Relaxed point defects in Sr4N2ICl (R-3m)

Each is one defect in a periodic cell, named by the atoms that it adds and removes. Nearby atoms may have rearranged, and its site needn't be the most stable one. Unless it was free, the lattice is the bulk crystal's, which may come from another functional.

S in place of one Cl atom (Cl6I7N14SSr28, charge -1), relaxed in r2SCAN+rVV10:
56
Lattice="-9.8398 3.4086 0 -1.968 10.2258 0 -1.968 -1.1362 -14.672" pbc="T T T"
Sr -5.909 1.12 -12.1
Sr -11.802 4.535 -12.104
Sr -7.856 4.546 -12.1
Sr -3.944 4.544 -12.102
Sr -9.834 7.962 -12.101
Sr -5.902 7.954 -12.108
Sr -11.818 11.374 -12.104
N -9.83 3.42 -10.79
N -5.896 3.388 -10.789
N -11.808 6.815 -10.785
N -7.878 6.812 -10.809
N -3.931 6.811 -10.809
N -9.859 10.226 -10.789
N -5.899 10.228 -10.809
Sr -7.871 2.269 -9.469
Sr -3.94 2.265 -9.464
Sr -9.835 5.677 -9.465
Sr -11.813 9.093 -9.464
Sr -5.904 5.736 -9.397
Sr -7.824 9.06 -9.398
Sr -3.986 9.059 -9.395
Cl -5.928 1.187 -7.34
Cl -1.934 1.18 -7.341
Cl -7.907 4.497 -7.341
Cl -3.914 4.493 -7.341
Cl -9.897 7.958 -7.342
S -5.906 7.952 -7.34
Cl -11.753 11.355 -7.34
Sr -7.827 6.844 -5.284
Sr -3.987 6.845 -5.285
Sr -5.906 10.17 -5.284
Sr -9.848 3.409 -5.216
Sr -5.903 3.414 -5.219
Sr -1.971 3.408 -5.214
Sr -9.841 10.221 -5.218
N -7.872 2.274 -3.895
N -3.947 2.293 -3.892
N -9.854 5.667 -3.89
N -5.908 5.676 -3.873
N -1.951 5.678 -3.892
N -7.878 9.095 -3.875
N -3.931 9.09 -3.873
Sr -1.989 1.131 -2.582
Sr -7.88 4.554 -2.577
Sr -3.936 4.557 -2.579
Sr -9.831 7.939 -2.578
Sr -1.975 7.943 -2.58
Sr -5.91 7.951 -2.575
Sr -7.866 11.361 -2.578
I -0.005 0.001 -0.01
I -5.904 3.408 -0.003
I -1.97 3.406 -0.007
I -7.87 6.817 0
I -3.936 6.817 -0.005
I -9.841 10.224 -0.002
I -5.904 10.222 -0.008
